Relaxed surfaces of TiAl2Nb (Amm2)

Miller indices refer to the conventional cell with roughly a = 4.1 Å, b = 3.2 Å, c = 10.3 Å. A slab's termination, or an adsorbate's site, needn't be the most stable one. Unless it was free, the lattice is the bulk crystal's, which may come from another functional.

A (111) slab (14 Al, 7 Nb and 7 Ti atoms), relaxed in r2SCAN with the first 12 atoms held:
28
Lattice="5.1616 0 0 0.8861 5.3736 0 0 0 29.9479" pbc="T T F"
Al 3.389 5.264 12.163
Nb 5.084 0.871 12.392
Ti 2.503 2.553 12.786
Al 5.084 3.521 13.013
Al 1.617 4.705 14.549
Nb 3.312 0.312 14.778
Ti 0.731 1.994 15.172
Al 3.312 2.962 15.399
Al 5.006 4.147 16.935
Nb 2.425 5.127 17.165
Ti 4.12 1.435 17.559
Al 1.539 2.403 17.785
Al 0.645 1.051 7.368
Nb 3.307 2.08 7.839
Al 3.486 4.757 7.998
Ti 0.962 3.671 8.116
Al 4.271 0.441 9.768
Nb 1.703 1.425 9.996
Ti 4.213 3.153 10.304
Al 1.647 4.073 10.688
Al 3.321 3.609 19.217
Nb 0.763 4.554 19.635
Ti 2.38 0.914 19.969
Al 4.963 1.875 20.169
Nb 3.921 4.056 21.766
Al 1.38 2.973 22
Ti 0.664 0.265 22.19
Al 3.348 1.32 22.545

A (211) slab (14 Al, 7 Nb and 7 Ti atoms), relaxed in r2SCAN with the first 10 atoms held:
28
Lattice="5.4462 0 0 -1.6797 7.1599 0 0 0 26.093" pbc="T T F"
Al 3.461 4.589 11.226
Al 0.3 1.348 11.47
Ti 2.926 1.964 11.914
Nb 0.007 6.334 12.482
Al 2.621 6.947 12.924
Al -0.54 3.706 13.167
Ti 2.086 4.322 13.611
Nb 0.847 1.532 14.179
Al 3.461 2.146 14.621
Al -1.38 6.064 14.865
Al 5.351 0.012 7.724
Nb 1.025 6.471 7.771
Al 0.298 3.875 7.952
Ti 2.928 4.48 8.549
Nb 1.72 1.578 9.206
Al 4.352 2.159 9.286
Al -0.562 6.142 9.816
Ti 2.126 6.759 10.236
Nb 0.87 3.964 10.729
Ti 1.235 6.692 15.343
Nb -0.022 3.883 15.861
Al 2.628 4.512 16.269
Al 4.875 1.35 16.809
Ti 2.058 1.908 16.872
Nb -0.84 6.2 17.505
Al 1.799 6.792 18.105
Al 3.849 3.534 18.331
Ti 1.078 4.242 18.39
